Relaxed structures from a DFT study of SiCl4 adsorbed on Si(100)-(2×1), with one Cl on each dimer atom

They can include metastable forms and reference structures, such as a clean host or a free molecule. Learned potentials proposed many of the starting structures, and made any amorphous part.

A slab (Cl12H16Si57), relaxed in r2SCAN+rVV10 with the first 32 atoms held:
85
Lattice="10.8715 0 0 0 10.8715 0 0 0 32" pbc="T T F"
H 0.805 0.805 5.004
H 6.24 0.804 5
H 1.913 1.913 5.004
H 7.35 1.914 5
H 3.523 3.523 5.004
H 8.958 3.522 5
H 4.63 4.63 5.004
H 10.068 4.632 5
H 0.804 6.24 5
H 6.241 6.241 5.004
H 7.348 7.348 5.004
H 1.914 7.35 5
H 3.522 8.958 5
H 8.959 8.959 5.004
H 4.632 10.068 5
H 10.066 10.066 5.004
Si 0 0 5.927
Si 5.436 0 5.927
Si 2.718 2.718 5.927
Si 8.154 2.718 5.927
Si 0 5.436 5.927
Si 5.436 5.436 5.927
Si 2.718 8.154 5.927
Si 8.154 8.154 5.927
Si 4.077 1.359 7.286
Si 9.513 1.359 7.286
Si 1.359 4.077 7.286
Si 6.795 4.077 7.286
Si 4.077 6.795 7.286
Si 9.513 6.795 7.286
Si 1.359 9.513 7.286
Si 6.795 9.513 7.286
Si 8.133 0.021 8.644
Si 5.458 2.696 8.642
Si 10.85 2.74 8.643
Si 8.176 5.414 8.642
Si 2.696 5.458 8.643
Si 0.021 8.133 8.643
Si 5.414 8.176 8.643
Si 2.74 10.849 8.642
Si 1.357 1.356 9.921
Si 4.077 4.076 9.92
Si 6.797 6.796 9.921
Si 9.512 9.512 9.926
Si 6.795 1.358 10.078
Si 9.511 4.077 10.077
Si 1.358 6.795 10.077
Si 4.077 9.513 10.077
Si 0 0 11.248
Si 2.717 2.715 11.239
Si 5.438 5.436 11.239
Si 8.153 8.153 11.249
Si 5.436 -0.001 11.475
Si 8.154 2.718 11.475
Si 10.869 5.436 11.473
Si 2.717 8.155 11.473
Si 9.578 1.294 12.729
Si 4.009 1.425 12.722
Si 1.423 4.008 12.715
Si 6.728 4.143 12.723
Si 4.144 6.73 12.716
Si 9.446 6.858 12.73
Si 6.858 9.446 12.73
Si 1.294 9.578 12.73
Si 2.214 0.506 13.94
Si 0.504 2.217 13.939
Si 4.93 3.222 13.933
Si 3.218 4.934 13.921
Si 7.646 5.938 13.941
Si 5.935 7.648 13.94
Si 10.368 8.656 13.943
Si 8.656 10.368 13.941
Cl 2.683 5.467 15.835
Cl 2.711 0.016 15.878
Cl 0.016 2.721 15.875
Cl 5.437 2.715 15.861
Cl 8.131 5.439 15.881
Cl 5.431 8.131 15.877
Cl 10.861 8.162 15.88
Cl 8.16 10.864 15.877
Cl 2.883 2.846 18.564
Cl 5.193 5.218 18.62
Cl 2.041 5.956 19.288
Si 3.486 4.549 19.472
Cl 3.812 4.18 21.434

A slab (Cl12H16Si57), relaxed in r2SCAN+rVV10 with the first 32 atoms held:
85
Lattice="10.8715 0 0 0 10.8715 0 0 0 32" pbc="T T F"
H 0.805 0.805 5.004
H 6.24 0.804 5
H 1.913 1.913 5.004
H 7.35 1.914 5
H 3.523 3.523 5.004
H 8.958 3.522 5
H 4.63 4.63 5.004
H 10.068 4.632 5
H 0.804 6.24 5
H 6.241 6.241 5.004
H 7.348 7.348 5.004
H 1.914 7.35 5
H 3.522 8.958 5
H 8.959 8.959 5.004
H 4.632 10.068 5
H 10.066 10.066 5.004
Si 0 0 5.927
Si 5.436 0 5.927
Si 2.718 2.718 5.927
Si 8.154 2.718 5.927
Si 0 5.436 5.927
Si 5.436 5.436 5.927
Si 2.718 8.154 5.927
Si 8.154 8.154 5.927
Si 4.077 1.359 7.286
Si 9.513 1.359 7.286
Si 1.359 4.077 7.286
Si 6.795 4.077 7.286
Si 4.077 6.795 7.286
Si 9.513 6.795 7.286
Si 1.359 9.513 7.286
Si 6.795 9.513 7.286
Si 8.132 0.022 8.644
Si 5.458 2.696 8.642
Si 10.85 2.74 8.643
Si 8.175 5.414 8.642
Si 2.696 5.458 8.643
Si 0.022 8.133 8.642
Si 5.415 8.176 8.643
Si 2.74 10.85 8.641
Si 1.359 1.357 9.921
Si 4.078 4.076 9.922
Si 6.796 6.795 9.922
Si 9.514 9.513 9.923
Si 6.795 1.361 10.078
Si 9.511 4.077 10.077
Si 1.358 6.796 10.076
Si 4.077 9.514 10.076
Si 0 0 11.246
Si 2.719 2.714 11.241
Si 5.438 5.435 11.243
Si 8.156 8.153 11.245
Si 5.436 0.002 11.474
Si 8.153 2.719 11.477
Si 10.868 5.437 11.472
Si 2.716 8.156 11.471
Si 9.579 1.294 12.727
Si 4.012 1.425 12.729
Si 1.422 4.008 12.714
Si 6.728 4.144 12.729
Si 4.143 6.733 12.716
Si 9.447 6.86 12.73
Si 6.862 9.449 12.72
Si 1.293 9.579 12.727
Si 2.214 0.503 13.941
Si 0.505 2.217 13.939
Si 4.927 3.228 13.941
Si 3.215 4.936 13.92
Si 7.645 5.944 13.942
Si 5.936 7.656 13.931
Si 10.369 8.658 13.943
Si 8.657 10.369 13.939
Cl 2.678 5.439 15.841
Cl 2.711 0.006 15.878
Cl 0.009 2.721 15.873
Cl 5.406 2.749 15.885
Cl 8.129 5.457 15.884
Cl -0.001 8.164 15.878
Cl 5.426 8.164 15.858
Cl 8.154 10.869 15.872
Cl 2.873 7.997 18.494
Cl 5.251 5.698 18.623
Cl 2.136 4.91 19.398
Si 3.544 6.361 19.479
Cl 3.901 6.844 21.409

A slab (Cl12H16Si57), relaxed in r2SCAN+rVV10 with the first 32 atoms held:
85
Lattice="10.8715 0 0 0 10.8715 0 0 0 32" pbc="T T F"
H 0.805 0.805 5.004
H 6.24 0.804 5
H 1.913 1.913 5.004
H 7.35 1.914 5
H 3.523 3.523 5.004
H 8.958 3.522 5
H 4.63 4.63 5.004
H 10.068 4.632 5
H 0.804 6.24 5
H 6.241 6.241 5.004
H 7.348 7.348 5.004
H 1.914 7.35 5
H 3.522 8.958 5
H 8.959 8.959 5.004
H 4.632 10.068 5
H 10.066 10.066 5.004
Si 0 0 5.927
Si 5.436 0 5.927
Si 2.718 2.718 5.927
Si 8.154 2.718 5.927
Si 0 5.436 5.927
Si 5.436 5.436 5.927
Si 2.718 8.154 5.927
Si 8.154 8.154 5.927
Si 4.077 1.359 7.286
Si 9.513 1.359 7.286
Si 1.359 4.077 7.286
Si 6.795 4.077 7.286
Si 4.077 6.795 7.286
Si 9.513 6.795 7.286
Si 1.359 9.513 7.286
Si 6.795 9.513 7.286
Si 8.133 0.021 8.643
Si 5.457 2.697 8.643
Si 10.85 2.74 8.642
Si 8.176 5.414 8.643
Si 2.696 5.458 8.643
Si 0.022 8.132 8.644
Si 5.415 8.176 8.642
Si 2.74 10.85 8.643
Si 1.358 1.359 9.921
Si 4.076 4.078 9.923
Si 6.795 6.795 9.921
Si 9.514 9.512 9.924
Si 6.795 1.359 10.077
Si 9.514 4.077 10.076
Si 1.359 6.795 10.079
Si 4.077 9.511 10.076
Si 0.002 0 11.245
Si 2.715 2.718 11.243
Si 5.436 5.439 11.243
Si 8.154 8.152 11.245
Si 8.156 2.717 11.472
Si 0 5.435 11.475
Si 2.719 8.154 11.475
Si 5.437 10.87 11.472
Si 9.579 1.293 12.725
Si 4.01 1.422 12.719
Si 1.424 4.011 12.728
Si 6.732 4.144 12.719
Si 4.144 6.73 12.728
Si 9.447 6.858 12.727
Si 6.861 9.446 12.725
Si 1.296 9.579 12.727
Si 2.217 0.504 13.942
Si 0.503 2.213 13.941
Si 4.934 3.22 13.922
Si 3.224 4.93 13.937
Si 7.649 5.937 13.941
Si 5.941 7.651 13.941
Si 10.37 8.655 13.937
Si 8.66 10.365 13.935
Cl 2.725 0.018 15.877
Cl 0.001 2.707 15.878
Cl 5.436 2.716 15.852
Cl 2.742 5.413 15.88
Cl 8.136 5.429 15.877
Cl 5.447 8.152 15.877
Cl 10.867 8.158 15.872
Cl 8.165 10.857 15.87
Cl 5.668 0.159 18.534
Cl 8.018 2.48 18.512
Si 6.37 1.808 19.476
Cl 4.948 3.245 19.467
Cl 6.852 1.336 21.381

A slab (Cl12H16Si57), relaxed in r2SCAN+rVV10 with the first 32 atoms held:
85
Lattice="10.8715 0 0 0 10.8715 0 0 0 32" pbc="T T F"
H 0.805 0.805 5.004
H 6.24 0.804 5
H 1.913 1.913 5.004
H 7.35 1.914 5
H 3.523 3.523 5.004
H 8.958 3.522 5
H 4.63 4.63 5.004
H 10.068 4.632 5
H 0.804 6.24 5
H 6.241 6.241 5.004
H 7.348 7.348 5.004
H 1.914 7.35 5
H 3.522 8.958 5
H 8.959 8.959 5.004
H 4.632 10.068 5
H 10.066 10.066 5.004
Si 0 0 5.927
Si 5.436 0 5.927
Si 2.718 2.718 5.927
Si 8.154 2.718 5.927
Si 0 5.436 5.927
Si 5.436 5.436 5.927
Si 2.718 8.154 5.927
Si 8.154 8.154 5.927
Si 4.077 1.359 7.286
Si 9.513 1.359 7.286
Si 1.359 4.077 7.286
Si 6.795 4.077 7.286
Si 4.077 6.795 7.286
Si 9.513 6.795 7.286
Si 1.359 9.513 7.286
Si 6.795 9.513 7.286
Si 8.132 0.022 8.643
Si 5.458 2.696 8.643
Si 10.85 2.74 8.643
Si 8.176 5.414 8.642
Si 2.697 5.457 8.643
Si 0.021 8.133 8.643
Si 5.414 8.176 8.642
Si 2.74 10.85 8.642
Si 1.359 1.358 9.921
Si 4.078 4.076 9.923
Si 6.796 6.795 9.921
Si 9.512 9.513 9.924
Si 6.795 1.359 10.079
Si 9.512 4.077 10.076
Si 1.359 6.795 10.077
Si 4.077 9.514 10.076
Si 0 0.002 11.245
Si 2.719 2.715 11.243
Si 5.439 5.435 11.242
Si 8.152 8.153 11.245
Si 5.435 -0.001 11.475
Si 8.155 2.719 11.475
Si 10.87 5.436 11.472
Si 2.718 8.155 11.472
Si 9.579 1.295 12.727
Si 4.011 1.423 12.727
Si 1.422 4.008 12.719
Si 6.73 4.143 12.727
Si 4.145 6.731 12.718
Si 9.446 6.86 12.725
Si 6.858 9.446 12.727
Si 1.293 9.579 12.724
Si 2.214 0.501 13.941
Si 0.505 2.216 13.941
Si 4.93 3.223 13.937
Si 3.221 4.933 13.921
Si 7.65 5.94 13.94
Si 5.936 7.649 13.941
Si 10.367 8.659 13.936
Si 8.656 10.369 13.937
Cl 0.021 2.723 15.877
Cl 5.412 2.74 15.879
Cl 2.721 5.44 15.851
Cl 8.148 5.444 15.877
Cl 5.431 8.137 15.876
Cl 10.863 8.163 15.87
Cl 2.707 10.869 15.877
Cl 8.16 10.867 15.873
Cl 0.014 5.557 18.461
Cl 2.415 7.821 18.622
Cl 3.042 4.683 19.446
Si 1.656 6.154 19.483
Cl 1.147 6.559 21.397
